Relaxed structures: Cmcm YSi(010) on Cmc21 Sr2Nb2O7(010)

4 cells of YSi(010) on 3 of Sr2Nb2O7(010), with [001] along [100]; the film is strained by +3.2% and +0.2% in the plane and −0.4% along its normal. The learned potential PET-MAD placed the film on the substrate, for up to three pairs of terminations. DFT then relaxed up to 6 Å on each side of the interface, with the rest of the substrate held and the rest of the film rigid, and the same atoms of each slab alone.

The interface (24 Nb, 84 O, 24 Si, 24 Sr and 24 Y atoms), relaxed in r2SCAN+rVV10:
180
Lattice="3.9609 0 0 0 17.1396 0 0 0 53.76" pbc="T T F"
O 0.002 1.044 6.912
O 0.002 6.757 6.912
O 0.002 12.47 6.912
O 0.003 3.892 7.29
O 0.003 9.605 7.29
O 0.003 15.318 7.29
Sr 1.982 2.408 7.601
Sr 1.982 8.121 7.601
Sr 1.982 13.835 7.601
Nb 0.004 5.456 8.184
Nb 0.004 11.169 8.184
Nb 0.004 16.883 8.184
O 1.982 5.666 8.566
O 1.982 11.379 8.566
O 1.982 17.092 8.566
O 0.002 1.749 9.592
O 0.002 7.462 9.592
O 0.002 13.175 9.592
O 0.002 4.607 10.137
O 0.002 10.32 10.137
O 0.002 16.033 10.137
Nb 0.012 2.877 11.048
Nb 0.012 8.59 11.048
Nb 0.012 14.303 11.048
Sr 1.985 0.021 11.2
Sr 1.985 5.734 11.2
Sr 1.985 11.448 11.2
O 1.982 2.993 11.282
O 1.982 8.706 11.282
O 1.982 14.419 11.282
O 0 1.424 12.389
O 0 7.137 12.389
O 0 12.85 12.389
O 0 4.28 12.805
O 0 9.994 12.805
O 0 15.707 12.805
O 1.98 0.142 13.9
O 1.98 5.855 13.9
O 1.98 11.568 13.9
Sr 1.98 2.875 13.974
Sr 1.98 8.588 13.974
Sr 1.98 14.301 13.974
Nb 0 0.006 14.151
Nb 0 5.72 14.151
Nb 0 11.433 14.151
O 0 1.74 15.069
O 0 7.453 15.069
O 0 13.166 15.069
O 0 4.557 15.572
O 0 10.271 15.572
O 0 15.984 15.572
O 1.98 2.883 16.624
O 1.98 8.596 16.624
O 1.98 14.309 16.624
Nb 0 2.689 16.926
Nb 0 8.402 16.926
Nb 0 14.116 16.926
O 0 1.18 17.938
O 0 6.893 17.938
O 0 12.606 17.938
Sr 1.98 5.352 18.094
Sr 1.98 11.065 18.094
Sr 1.98 16.778 18.094
O 0 3.9 18.34
O 0 9.613 18.34
O 0 15.326 18.34
O 1.98 1.043 20.18
O 1.98 6.756 20.18
O 1.98 12.469 20.18
Sr 0 2.495 20.426
Sr 0 8.209 20.426
Sr 0 13.922 20.426
O 1.98 4.036 20.582
O 1.98 9.749 20.582
O 1.98 15.463 20.582
Nb 1.98 5.546 21.594
Nb 1.98 11.259 21.594
Nb 1.98 16.972 21.594
O 0 0.026 21.896
O 0 5.739 21.896
O 0 11.452 21.896
O 1.98 1.701 22.949
O 1.98 7.414 22.949
O 1.98 13.127 22.949
O 1.98 4.597 23.451
O 1.98 10.31 23.451
O 1.98 16.023 23.451
Nb 1.98 2.863 24.369
Nb 1.98 8.576 24.369
Nb 1.98 14.289 24.369
Sr 0 0.018 24.546
Sr 0 5.731 24.546
Sr 0 11.445 24.546
O 0 2.998 24.62
O 0 8.712 24.62
O 0 14.425 24.62
O 1.98 1.424 25.715
O 1.98 7.137 25.715
O 1.98 12.85 25.715
O 1.98 4.28 26.131
O 1.98 9.994 26.131
O 1.98 15.707 26.131
Sr 0 14.368 27.247
O 0 0.131 27.312
Sr 0 2.93 27.324
Nb 1.981 5.816 27.315
O 0 5.878 27.348
Sr 0 8.707 27.345
O 0 11.526 27.335
Nb 1.98 0.122 27.364
Nb 1.981 11.497 27.378
O 1.981 13.173 28.45
O 1.981 1.757 28.486
O 1.981 7.437 28.522
O 1.981 4.562 28.877
O 1.981 10.247 28.907
O 1.981 16.053 28.926
O 0.001 14.313 29.902
O 0.001 2.912 30.008
O 0.001 8.537 30.038
Nb 1.981 14.395 30.123
Nb 1.981 3.021 30.24
Sr 0.001 5.801 30.158
Nb 1.981 8.616 30.255
Sr 0.001 11.534 30.621
Sr 0.001 17.124 30.568
O 1.981 7.012 31.339
O 1.981 1.406 31.38
O 1.981 12.959 31.415
O 1.981 10.029 31.54
O 1.981 4.336 31.556
O 1.981 15.629 31.563
Y 1.982 5.805 33.316
Y 1.982 14.26 33.339
Y 1.982 1.548 33.548
Y 1.982 9.994 33.691
Si 0.001 3.658 34.346
Si 0.001 12.15 34.328
Si 0.001 16.509 34.288
Si 0.001 7.871 34.361
Si 1.982 16.489 35.823
Si 1.982 3.648 35.863
Si 1.982 7.859 35.886
Si 1.982 12.196 35.865
Y 0.001 14.343 36.544
Y 0.001 1.488 36.595
Y 0.001 5.755 36.586
Y 0.001 10.033 36.62
Y 1.982 3.62 38.864
Y 1.982 7.904 38.864
Y 1.982 12.189 38.864
Y 1.982 16.474 38.864
Si 0.001 1.477 39.531
Si 0.001 5.762 39.531
Si 0.001 10.047 39.531
Si 0.001 14.332 39.531
Si 1.982 1.477 41.125
Si 1.982 5.762 41.125
Si 1.982 10.047 41.125
Si 1.982 14.332 41.125
Y 0.001 3.619 41.792
Y 0.001 7.904 41.792
Y 0.001 12.189 41.792
Y 0.001 16.474 41.792
Y 1.978 1.477 44.092
Y 1.978 5.761 44.092
Y 1.978 10.046 44.092
Y 1.978 14.331 44.092
Si 3.957 3.622 44.792
Si 3.957 7.907 44.792
Si 3.957 12.192 44.792
Si 3.957 16.477 44.792
Si 1.975 3.624 46.355
Si 1.975 7.909 46.355
Si 1.975 12.193 46.355
Si 1.975 16.478 46.355
Y 3.954 1.483 46.936
Y 3.954 5.767 46.936
Y 3.954 10.052 46.936
Y 3.954 14.337 46.936

The strained slab of Cmcm YSi(010) alone (24 Si and 24 Y atoms), relaxed in r2SCAN+rVV10:
48
Lattice="3.9609 0 0 0 17.1396 0 0 0 26.88" pbc="T T F"
Y 1.987 1.483 6.814
Y 1.987 5.768 6.814
Y 1.987 10.053 6.814
Y 1.987 14.338 6.814
Si 0.007 3.625 7.364
Si 0.007 7.91 7.364
Si 0.007 12.195 7.364
Si 0.006 16.48 7.364
Si 1.987 3.625 9
Si 1.987 7.91 9
Si 1.987 12.195 9
Si 1.987 16.48 9
Y 0.007 1.482 9.662
Y 0.007 5.767 9.662
Y 0.007 10.052 9.662
Y 0.007 14.337 9.662
Y 1.988 3.624 11.978
Y 1.988 7.909 11.978
Y 1.988 12.194 11.978
Y 1.988 16.479 11.978
Si 0.007 1.482 12.644
Si 0.007 5.767 12.644
Si 0.007 10.052 12.644
Si 0.007 14.336 12.644
Si 1.988 1.482 14.238
Si 1.988 5.767 14.238
Si 1.988 10.052 14.238
Si 1.988 14.337 14.238
Y 0.007 3.624 14.905
Y 0.007 7.909 14.905
Y 0.007 12.194 14.905
Y 0.007 16.479 14.905
Y 1.985 1.481 17.206
Y 1.985 5.766 17.206
Y 1.985 10.051 17.206
Y 1.985 14.336 17.206
Si 0.002 3.627 17.905
Si 0.002 7.911 17.905
Si 0.002 12.196 17.905
Si 0.002 16.481 17.905
Si 1.982 3.628 19.468
Si 1.982 7.913 19.468
Si 1.982 12.198 19.468
Si 1.982 16.483 19.468
Y 0 1.487 20.05
Y 0 5.772 20.05
Y 0 10.057 20.05
Y 0 14.342 20.05
